Relaxed structures: Fm-3m PbS(100) on I4/mmm Ca4As2O(001)

5 cells of PbS(100) on 4 of Ca4As2O(001), with [031] along [010]; the film is strained by −3.6% and −3.6% in the plane and +1.1% along its normal. The learned potential PET-MAD placed the film on the substrate, for up to three pairs of terminations. DFT then relaxed up to 6 Å on each side of the interface, with the rest of the substrate held and the rest of the film rigid, and the same atoms of each slab alone.

The strained slab of Fm-3m PbS(100) alone (40 Pb and 40 S atoms), relaxed in r2SCAN+rVV10:
80
Lattice="9.0607 0 0 0 9.0607 0 0 0 34.56" pbc="T T F"
Pb 3.639 1.664 6.744
Pb 7.263 3.475 6.746
Pb 1.827 5.287 6.746
Pb 5.45 7.099 6.745
Pb 0.014 8.912 6.745
S 6.358 0.762 6.866
S 0.921 2.575 6.87
S 4.545 4.385 6.868
S 8.17 6.198 6.868
S 2.732 8.012 6.868
S 3.639 1.667 9.577
S 7.266 3.479 9.577
S 1.828 5.292 9.577
S 5.451 7.105 9.577
S 0.015 8.915 9.577
Pb 6.356 0.762 9.666
Pb 0.921 2.574 9.665
Pb 4.546 4.386 9.666
Pb 8.169 6.197 9.667
Pb 2.732 8.009 9.667
S 6.353 0.764 12.774
Pb 3.635 1.67 12.774
S 0.917 2.576 12.774
Pb 7.259 3.482 12.774
S 4.541 4.389 12.774
Pb 1.823 5.295 12.774
S 8.165 6.201 12.774
Pb 5.447 7.107 12.774
S 2.729 8.013 12.774
Pb 0.011 8.919 12.774
Pb 6.353 0.764 15.779
S 3.635 1.67 15.779
Pb 0.917 2.576 15.779
S 7.259 3.482 15.779
Pb 4.541 4.389 15.779
S 1.823 5.295 15.779
Pb 8.165 6.201 15.779
S 5.447 7.107 15.779
Pb 2.729 8.013 15.779
S 0.011 8.919 15.779
S 6.353 0.764 18.785
Pb 3.635 1.67 18.785
S 0.917 2.576 18.785
Pb 7.259 3.482 18.785
S 4.541 4.389 18.785
Pb 1.823 5.295 18.785
S 8.165 6.201 18.785
Pb 5.447 7.107 18.785
S 2.729 8.013 18.785
Pb 0.011 8.919 18.785
Pb 6.353 0.764 21.791
S 3.635 1.67 21.791
Pb 0.917 2.576 21.791
S 7.259 3.482 21.791
Pb 4.541 4.389 21.791
S 1.823 5.295 21.791
Pb 8.165 6.201 21.791
S 5.447 7.107 21.791
Pb 2.729 8.013 21.791
S 0.011 8.919 21.791
Pb 3.65 1.667 24.888
Pb 7.274 3.479 24.888
Pb 1.838 5.291 24.888
Pb 5.462 7.103 24.888
Pb 0.026 8.915 24.888
S 6.37 0.761 24.986
S 0.933 2.573 24.986
S 4.558 4.385 24.986
S 8.182 6.197 24.986
S 2.745 8.01 24.986
S 3.618 1.67 27.685
S 7.242 3.482 27.685
S 1.806 5.294 27.685
S 5.43 7.106 27.685
S 9.055 8.918 27.685
Pb 6.336 0.758 27.816
Pb 0.9 2.57 27.816
Pb 4.524 4.383 27.816
Pb 8.148 6.195 27.816
Pb 2.712 8.007 27.816
